Relaxed surfaces of TlAs2W9 (P4/mmm)

Miller indices refer to the conventional cell with roughly a = 3.2 Å, c = 20.1 Å. A slab's termination, or an adsorbate's site, needn't be the most stable one. Unless it was free, the lattice is the bulk crystal's, which may come from another functional.

A (001) slab (4 As, 2 Tl and 18 W atoms), relaxed in r2SCAN:
24
Lattice="4.5185 0 0 0 4.5185 0 0 0 35.1832" pbc="T T F"
Tl 0 0 7.848
As 2.259 0 9.974
As 0 2.259 9.974
W 0 0 11.307
W 2.259 2.259 11.311
W 2.259 0 12.891
W 0 2.259 12.891
W 0 0 14.441
W 2.259 2.259 14.438
W 2.259 0 16.017
W 0 2.259 16.017
W 0 0 17.592
W 2.259 2.259 17.591
W 2.259 0 19.167
W 0 2.259 19.167
W 0 0 20.745
W 2.259 2.259 20.742
W 2.259 0 22.292
W 0 2.259 22.292
W 0 0 23.872
W 2.259 2.259 23.876
As 2.259 0 25.21
As 0 2.259 25.21
Tl 2.259 2.259 27.336

A (112) slab (10 As, 5 Tl and 45 W atoms), relaxed in r2SCAN with the first 26 atoms held:
60
Lattice="4.5185 0 0 0 20.9366 0 0 0 26.8467" pbc="T T F"
W 0 9.006 11.217
Tl 2.259 19.474 11.217
W 2.259 10.539 11.556
As 0 1.092 11.782
W 0 12.073 11.895
W 2.259 2.405 12.072
W 2.259 13.589 12.23
W 0 3.935 12.41
W 0 15.119 12.569
W 2.259 5.45 12.745
As 2.259 16.431 12.859
W 0 6.984 13.084
W 2.259 8.518 13.423
Tl 0 18.986 13.423
W 0 10.051 13.762
As 2.259 0.605 13.988
W 2.259 11.586 14.101
W 0 1.917 14.278
W 0 13.101 14.436
W 2.259 3.447 14.616
W 2.259 14.631 14.775
W 0 4.963 14.951
As 0 15.944 15.065
W 2.259 6.497 15.29
W 0 8.03 15.629
Tl 2.259 18.499 15.629
As 0 2.786 6.928
W 2.259 3.598 7.8
W 0 5.098 8.117
Tl 0 20.911 8.169
W 2.259 6.527 8.454
W 0 7.992 8.779
W 2.259 9.503 9.079
W 0 10.994 9.432
As 2.259 1.617 9.531
W 0 2.949 9.817
W 2.259 12.47 9.753
As 0 16.507 10.033
W 0 13.908 10.061
W 2.259 4.464 10.206
W 2.259 15.41 10.44
W 0 5.972 10.571
W 2.259 7.486 10.907
W 2.259 9.55 15.939
W 0 11.064 16.276
W 2.259 1.626 16.407
W 2.259 12.572 16.64
As 0 0.529 16.814
W 0 3.128 16.785
W 0 14.087 17.029
W 2.259 4.566 17.093
As 2.259 15.418 17.315
W 0 6.042 17.415
W 2.259 7.533 17.767
W 0 9.043 18.068
W 2.259 10.509 18.393
W 0 11.938 18.729
Tl 0 17.062 18.678
W 2.259 13.438 19.047
As 0 14.249 19.919

A (111) slab (10 As, 5 Tl and 45 W atoms), relaxed in r2SCAN with the first 22 atoms held:
60
Lattice="4.5185 0 0 2.2593 20.5676 0 0 0 25.6806" pbc="T T F"
W 4.519 11.473 10.911
W 2.259 13.034 11.083
W 4.519 14.577 11.254
W 2.259 16.134 11.426
As 4.519 17.47 11.574
Tl 2.259 20.071 11.861
As 2.259 2.105 12.149
W 4.519 3.44 12.296
W 2.259 4.998 12.468
W 4.519 6.541 12.639
W 2.259 8.102 12.811
W 4.519 9.663 12.984
W 2.259 11.224 13.157
W 4.519 12.786 13.329
W 2.259 14.329 13.5
W 4.519 15.886 13.672
As 2.259 17.222 13.819
Tl 4.519 19.823 14.107
As 4.519 1.856 14.394
W 2.259 3.192 14.542
W 4.519 4.75 14.714
W 2.259 6.293 14.884
Tl 4.519 0.91 7.249
As 2.259 3.267 7.189
W 4.519 4.227 7.909
W 2.259 5.723 8.06
W 4.519 7.162 8.252
W 2.259 8.653 8.427
W 4.519 10.179 8.561
W 2.259 11.696 8.747
As 2.259 17.244 8.805
W 4.519 13.193 8.904
W 2.259 14.644 9.049
Tl 4.519 19.599 9.199
W 4.519 16.162 9.266
As 4.519 2.382 9.848
W 2.259 3.733 9.991
W 4.519 5.283 10.225
W 2.259 6.83 10.421
W 4.519 8.372 10.6
W 2.259 9.93 10.75
W 4.519 7.848 15.035
W 2.259 9.401 15.213
W 4.519 10.957 15.373
W 2.259 12.498 15.545
W 4.519 14.041 15.747
W 2.259 15.593 15.964
As 4.519 16.943 16.117
W 4.519 3.146 16.694
W 2.259 4.67 16.908
W 4.519 6.134 17.054
As 2.259 2.09 17.2
W 2.259 7.635 17.211
Tl 2.259 18.794 17.302
W 4.519 9.155 17.396
W 2.259 10.684 17.54
W 4.519 12.177 17.711
W 2.259 13.633 17.889
W 4.519 15.155 18.05
As 2.259 16.062 18.821

A (113) slab (10 As, 5 Tl and 45 W atoms), relaxed in r2SCAN with the first 29 atoms held:
60
Lattice="4.5185 0 0 2.2593 21.5375 0 0 0 28.1044" pbc="T T F"
As 4.519 0.351 11.659
W 2.259 14.934 11.733
W 4.519 8.28 11.908
W 2.259 1.627 12.082
As 4.519 16.21 12.156
W 2.259 9.771 12.402
W 4.519 3.114 12.575
W 4.519 11.262 12.896
Tl 2.259 18.694 12.98
W 2.259 4.587 13.064
W 2.259 12.736 13.385
W 4.519 6.079 13.558
As 4.519 21.177 13.803
W 4.519 14.223 13.878
W 2.259 7.569 14.052
W 4.519 0.916 14.226
As 2.259 15.499 14.301
W 4.519 9.06 14.546
W 2.259 2.403 14.719
W 2.259 10.551 15.041
Tl 4.519 17.983 15.124
W 4.519 3.876 15.208
W 4.519 12.025 15.529
W 2.259 5.368 15.702
As 2.259 20.466 15.948
W 2.259 13.512 16.022
W 4.519 6.858 16.197
W 2.259 0.205 16.371
As 4.519 14.788 16.445
As 4.519 3.247 6.34
Tl 4.519 0.398 7.132
W 2.259 3.369 7.758
W 4.519 4.668 8.413
W 2.259 6.085 8.928
As 2.259 1.279 9.236
W 4.519 7.54 9.409
W 2.259 9.032 9.871
W 4.519 2.459 10.005
W 2.259 3.866 10.416
W 4.519 10.525 10.373
Tl 4.519 19.993 10.583
W 2.259 11.987 10.839
W 4.519 5.36 10.975
W 4.519 13.45 11.299
W 2.259 6.805 11.451
W 2.259 8.331 16.653
W 4.519 1.695 16.801
W 4.519 9.795 17.137
W 2.259 3.156 17.277
Tl 2.259 16.753 17.469
W 4.519 4.614 17.735
W 2.259 11.275 17.674
W 2.259 6.091 18.246
W 4.519 12.736 18.192
W 4.519 7.561 18.707
As 2.259 13.966 18.721
W 2.259 9.006 19.189
W 4.519 10.393 19.664
W 2.259 11.822 20.193
As 4.519 12.479 21.159

A (110) slab (10 As, 5 Tl and 45 W atoms), relaxed in r2SCAN:
60
Lattice="4.5185 0 0 0 20.4432 0 0 0 23.7771" pbc="T T F"
As 0 3.176 6.81
As 0 17.267 6.81
Tl 2.259 0 7
W 2.259 4.166 7.462
W 0 5.704 7.455
W 2.259 7.175 7.488
W 0 8.681 7.491
W 2.259 10.222 7.461
W 0 11.762 7.491
W 2.259 13.268 7.488
W 0 14.739 7.455
W 2.259 16.277 7.462
Tl 0 0 9.452
As 2.259 2.57 9.529
As 2.259 17.873 9.529
W 0 3.936 9.557
W 2.259 5.52 9.632
W 2.259 14.923 9.632
W 0 16.507 9.557
W 0 7.085 9.669
W 2.259 8.65 9.667
W 0 10.222 9.65
W 2.259 11.793 9.667
W 0 13.359 9.669
Tl 2.259 0 11.889
As 0 2.629 11.889
W 2.259 3.878 11.889
W 0 5.47 11.889
W 2.259 7.054 11.889
W 0 8.641 11.889
W 2.259 10.222 11.889
W 0 11.802 11.889
W 2.259 13.389 11.889
W 0 14.974 11.889
W 2.259 16.566 11.889
As 0 17.814 11.889
W 2.259 5.52 14.145
W 0 7.085 14.108
W 2.259 8.65 14.11
W 0 10.222 14.127
W 2.259 11.793 14.11
W 0 13.359 14.108
W 2.259 14.923 14.145
As 2.259 2.57 14.248
W 0 3.936 14.22
W 0 16.507 14.22
As 2.259 17.873 14.248
Tl 0 0 14.325
W 2.259 4.166 16.315
W 0 5.704 16.322
W 2.259 7.175 16.289
W 0 8.681 16.286
W 2.259 10.222 16.316
W 0 11.762 16.286
W 2.259 13.268 16.289
W 0 14.739 16.322
W 2.259 16.277 16.315
Tl 2.259 0 16.777
As 0 3.176 16.967
As 0 17.267 16.967

A (210) slab (16 As, 8 Tl and 72 W atoms), relaxed in r2SCAN with the first 30 atoms held:
96
Lattice="7.1444 0 0 0 20.4432 0 0 0 26.1711" pbc="T T F"
As 6.43 2.617 11.657
W 6.43 5.528 11.657
W 6.43 8.651 11.657
W 6.43 11.792 11.657
W 6.43 14.916 11.657
As 6.43 17.826 11.657
Tl 1.429 0 12.371
W 1.429 3.961 12.371
W 1.429 7.08 12.371
W 1.429 10.222 12.371
W 1.429 13.363 12.371
W 1.429 16.482 12.371
As 3.572 2.617 13.086
W 3.572 5.528 13.086
W 3.572 8.651 13.086
W 3.572 11.792 13.086
W 3.572 14.916 13.086
As 3.572 17.826 13.086
Tl 5.716 0 13.8
W 5.716 3.961 13.8
W 5.716 7.08 13.8
W 5.716 10.222 13.8
W 5.716 13.363 13.8
W 5.716 16.482 13.8
As 0.714 2.617 14.514
W 0.714 5.528 14.514
W 0.714 8.651 14.514
W 0.714 11.792 14.514
W 0.714 14.916 14.514
As 0.714 17.826 14.514
As 0.915 3.2 6.867
Tl 3.043 0.948 7.411
W 0.756 5.681 7.543
W 0.787 11.743 7.607
W 2.842 15.973 8.15
W 2.812 4.2 8.216
W 2.79 7.178 8.228
W 2.834 10.245 8.235
W 2.797 13.296 8.199
As 5.076 17.275 8.298
As 5.066 3.113 8.458
Tl 7.03 0.762 8.751
W 4.981 5.736 8.819
W 4.952 11.776 8.838
W 4.939 8.699 8.881
W 4.996 14.719 8.879
W 0.073 4.067 9.41
W 7.128 7.17 9.511
W 7.141 10.215 9.502
W 0.037 13.29 9.485
W 7.073 16.311 9.577
As 2.082 17.68 10.049
As 2.14 2.599 10.192
Tl 4.402 19.733 10.246
W 2.162 5.585 10.264
W 2.122 8.67 10.283
W 2.142 11.783 10.285
W 2.133 14.865 10.259
W 4.316 3.972 10.906
W 4.259 16.498 10.881
W 4.296 7.1 10.953
W 4.296 10.215 10.961
W 4.291 13.337 10.966
W 2.854 7.106 15.205
W 2.848 10.228 15.21
W 2.849 13.343 15.218
W 2.886 3.945 15.29
W 2.829 16.471 15.265
Tl 2.742 0.711 15.925
W 5.012 5.578 15.912
W 5.002 8.66 15.886
W 5.022 11.774 15.888
W 4.982 14.859 15.907
As 5.004 17.844 15.979
As 5.062 2.763 16.122
W 0.072 4.132 16.594
W 7.107 7.153 16.686
W 0.004 10.228 16.669
W 0.017 13.273 16.66
W 7.071 16.376 16.761
W 2.149 5.724 17.292
W 2.192 8.667 17.333
W 2.205 11.744 17.29
W 2.164 14.707 17.352
Tl 0.114 19.681 17.42
As 2.078 17.331 17.713
As 2.068 3.169 17.873
W 4.31 10.198 17.936
W 4.355 13.265 17.943
W 4.303 4.471 18.021
W 4.347 7.147 17.972
W 4.332 16.243 17.955
W 6.357 8.7 18.564
W 6.388 14.763 18.628
Tl 4.102 19.495 18.76
As 6.23 17.244 19.304

A (211) slab (16 As, 8 Tl and 72 W atoms), relaxed in r2SCAN with the first 36 atoms held:
96
Lattice="7.1444 0 0 -2.8578 20.4931 0 0 0 25.9608" pbc="T T F"
Tl 5.716 0.299 10.934
W 0.714 8.979 11.043
W 2.858 16.841 11.21
W 0.714 5.863 11.261
W 2.858 13.729 11.427
As 0.714 2.959 11.464
W 2.858 10.595 11.646
As -2.143 18.231 11.829
W 2.858 7.461 11.865
W 5.001 15.328 12.032
W 2.858 4.35 12.083
W 5.001 12.212 12.249
Tl 2.858 0.399 12.359
W 5.001 9.078 12.468
W 0 16.94 12.635
W 5.001 5.963 12.686
As 5.001 3.059 12.889
W 0 13.829 12.853
W 0 10.695 13.072
W 0 7.561 13.291
As 2.143 18.331 13.254
W 0 4.449 13.508
W 2.143 15.427 13.457
W 2.143 12.311 13.675
Tl 0 0.498 13.784
W 2.143 9.178 13.894
W 2.143 6.062 14.112
W 4.287 17.04 14.061
As 2.143 3.158 14.315
W 4.287 13.929 14.278
W 4.287 10.794 14.497
W 4.287 7.66 14.716
As -0.714 18.431 14.68
W 4.287 4.549 14.934
W -0.714 15.527 14.882
W -0.714 12.411 15.1
As -0.625 17.305 7.135
Tl 1.409 19.587 7.474
W 4.368 10.222 7.59
W 4.287 7.21 7.735
W 4.292 4.601 7.83
W -0.631 14.837 7.896
As 6.544 3.317 8.04
W -0.75 11.834 8.112
W -0.717 8.8 8.311
W -0.683 5.868 8.494
W 1.336 16.411 8.497
W 1.356 13.422 8.643
As 3.585 17.559 8.719
W 1.375 10.401 8.822
Tl -1.697 19.978 8.914
W 1.468 7.347 9.011
W 3.542 14.962 9.235
W 1.392 4.331 9.265
W 3.568 11.988 9.411
W 3.567 8.899 9.633
W -1.41 16.659 9.749
As 3.558 2.985 9.829
W 3.561 5.818 9.864
W -1.446 13.577 10.013
W -1.425 10.486 10.264
As 0.688 18.142 10.365
W 5.722 7.394 10.485
W 5.696 4.241 10.596
W 0.726 15.181 10.643
W 0.712 12.105 10.856
W -0.721 9.289 15.262
W -0.726 6.21 15.503
W 1.453 17.155 15.55
W 1.42 13.993 15.667
As 6.45 3.248 15.771
W 1.445 10.908 15.918
Tl 1.331 20.452 15.909
W 1.438 7.824 16.133
W 3.592 15.561 16.277
As 3.611 18.397 16.323
W 1.408 4.743 16.413
W 3.589 12.489 16.494
W 3.617 9.429 16.691
W 3.58 6.451 16.921
W -1.387 17.053 16.873
W -1.44 14.042 17.139
Tl 1.562 1.473 17.253
W -1.359 11.022 17.284
As 3.544 3.849 17.435
W 5.778 7.96 17.482
W 5.783 4.982 17.643
W 0.691 15.55 17.639
W 0.726 12.604 17.831
W 0.608 9.538 17.989
As 0.609 18.114 18.099
W 0.636 6.542 18.242
W 2.867 14.219 18.346
W 2.839 16.834 18.29
Tl 5.612 1.823 18.698
As 0.595 4.083 19.008

A (212) slab (16 As, 8 Tl and 72 W atoms), relaxed in r2SCAN with the first 36 atoms held:
96
Lattice="7.1444 0 0 1.4289 20.642 0 0 0 25.9714" pbc="T T F"
As 5.001 3.482 10.891
W 7.144 8.001 10.98
W 2.143 12.767 11.036
W 4.287 17.511 11.094
W 7.144 4.912 11.412
W 2.143 9.656 11.471
W 4.287 14.422 11.526
As 6.43 18.941 11.615
W 2.143 6.562 11.903
Tl 7.144 0.989 11.961
W 4.287 11.31 11.961
W 6.43 16.058 12.018
As 2.143 3.68 12.306
W 4.287 8.199 12.396
W 6.43 12.964 12.451
W 1.429 17.708 12.509
W 4.287 5.11 12.827
W 6.43 9.854 12.886
W 1.429 14.619 12.941
As 3.572 19.138 13.031
W 6.43 6.76 13.318
Tl 4.287 1.187 13.376
W 1.429 11.508 13.376
W 3.572 16.256 13.434
As 6.43 3.877 13.721
W 1.429 8.396 13.811
W 3.572 13.162 13.866
W 5.716 17.906 13.924
W 1.429 5.307 14.243
W 3.572 10.051 14.301
W 5.716 14.817 14.356
As 7.859 19.336 14.446
W 3.572 6.958 14.733
Tl 1.429 1.385 14.791
W 5.716 11.706 14.791
W 7.859 16.453 14.849
As 7.905 17.609 6.954
Tl 2.5 19.99 7.263
As 3.725 3.592 7.504
W 3.622 6.137 7.809
W 5.742 10.663 7.928
W 7.967 15.261 7.922
W 5.67 7.702 8.274
W 7.787 12.3 8.339
Tl 5.738 1.399 8.449
W 2.766 16.889 8.395
As 5.02 18.063 8.524
W 5.659 4.76 8.692
W 0.653 9.28 8.744
W 2.795 13.914 8.757
As 0.747 3.682 9.119
W 0.711 6.345 9.06
W 2.793 10.93 9.167
W 4.967 15.507 9.251
W 2.862 7.89 9.55
W 4.992 12.547 9.641
W 7.127 17.222 9.632
Tl 2.652 1.294 9.807
W 2.907 4.781 9.858
W 4.982 9.481 10.08
W 7.127 14.162 10.128
As 2.136 18.735 10.17
W 5.005 6.422 10.513
W 7.139 11.101 10.586
W 2.15 15.832 10.631
As 3.607 4.136 15.236
W 5.71 8.626 15.203
W 7.858 13.358 15.248
W 2.872 18.116 15.391
W 5.755 5.536 15.742
W 0.721 10.264 15.663
W 2.843 14.97 15.735
W 0.716 7.237 16.104
As 5.005 19.425 16.09
W 2.864 11.911 16.193
W 5.011 16.584 16.243
Tl 5.948 2.148 16.529
W 2.845 8.858 16.629
As 0.765 4.485 16.717
W 5.007 13.524 16.658
W 7.17 18.11 16.73
W 2.908 5.923 17.046
W 5.027 10.486 17.091
W 7.117 15.121 17.204
W 5.04 7.583 17.476
W 7.206 12.115 17.525
W 2.1 16.654 17.604
As 2.007 19.234 17.885
Tl 3.011 2.683 18.035
W 7.229 9.102 17.963
W 2.124 13.729 17.979
W 4.236 17.987 18.156
W 2.121 10.718 18.339
As 4.972 5.144 18.399
W 7.228 6.479 18.372
W 4.282 15.383 18.391

A (212) slab (16 As, 8 Tl and 72 W atoms), relaxed in r2SCAN with the first 37 atoms held:
96
Lattice="7.1444 0 0 1.4289 20.642 0 0 0 25.7734" pbc="T T F"
W 6.43 12.964 10.748
W 1.429 17.708 10.806
W 4.287 5.11 11.125
W 6.43 9.854 11.183
W 1.429 14.619 11.238
As 3.572 19.138 11.328
W 6.43 6.76 11.615
Tl 4.287 1.187 11.673
W 1.429 11.508 11.673
W 3.572 16.256 11.731
As 6.43 3.877 12.018
W 1.429 8.396 12.108
W 3.572 13.162 12.163
W 5.716 17.906 12.221
W 1.429 5.307 12.54
W 3.572 10.051 12.598
W 5.716 14.817 12.653
As 7.859 19.336 12.743
W 3.572 6.958 13.031
Tl 1.429 1.385 13.088
W 5.716 11.706 13.088
W 7.859 16.453 13.146
As 3.572 4.075 13.434
W 5.716 8.594 13.523
W 7.859 13.36 13.578
W 2.858 18.104 13.637
W 5.716 5.505 13.955
W 0.714 10.249 14.013
W 2.858 15.015 14.068
As 5.001 19.534 14.158
W 0.714 7.156 14.446
Tl 5.716 1.583 14.503
W 2.858 11.904 14.503
W 5.001 16.651 14.561
As 0.714 4.273 14.849
W 2.858 8.792 14.938
W 5.001 13.558 14.993
As 0.903 3.892 7.086
Tl 6.102 1.629 7.158
W 0.759 6.389 7.514
W 2.9 10.858 7.635
W 5.071 15.542 7.655
W 2.82 7.911 7.996
W 4.932 12.486 8.054
W 7.036 17.035 8.118
As 2.23 18.186 8.107
Tl 2.681 1.619 8.167
W 2.812 4.991 8.393
W 4.949 9.481 8.454
W 7.052 14.121 8.472
W 5.012 6.545 8.776
As 5.027 3.869 8.855
W 7.076 11.134 8.884
W 2.057 15.695 8.965
W 7.155 8.113 9.266
W 2.137 12.747 9.343
W 4.27 17.349 9.374
W 7.195 5.004 9.535
Tl 0.128 0.117 9.764
W 2.131 9.689 9.795
W 4.265 14.362 9.823
As 6.347 18.874 9.809
W 2.147 6.625 10.223
W 4.284 11.301 10.295
W 6.443 16.025 10.351
As 2.148 3.666 10.573
W 4.296 8.21 10.705
W 7.129 18.325 15.128
W 5.008 10.446 15.378
W 2.901 5.693 15.461
W 7.119 15.193 15.47
As 2.154 19.739 15.69
W 5.02 7.403 15.825
W 7.151 12.099 15.912
W 2.13 16.814 15.982
W 7.132 9.043 16.342
As 5.075 4.646 16.424
W 2.128 13.712 16.388
W 4.306 18.395 16.389
Tl 2.676 2.659 16.66
W 7.227 6.055 16.706
W 2.181 10.656 16.789
W 4.285 15.287 16.89
W 2.172 7.725 17.186
W 4.349 12.279 17.237
W 6.379 16.893 17.415
As 6.287 19.543 17.486
W 4.36 9.253 17.668
W 6.444 13.916 17.693
W 1.391 18.458 17.782
As 2.084 5.294 18.137
W 4.335 6.607 18.078
W 6.383 10.884 18.053
W 1.366 15.563 18.086
Tl 1.669 0.154 18.5
As 3.495 17.098 18.592
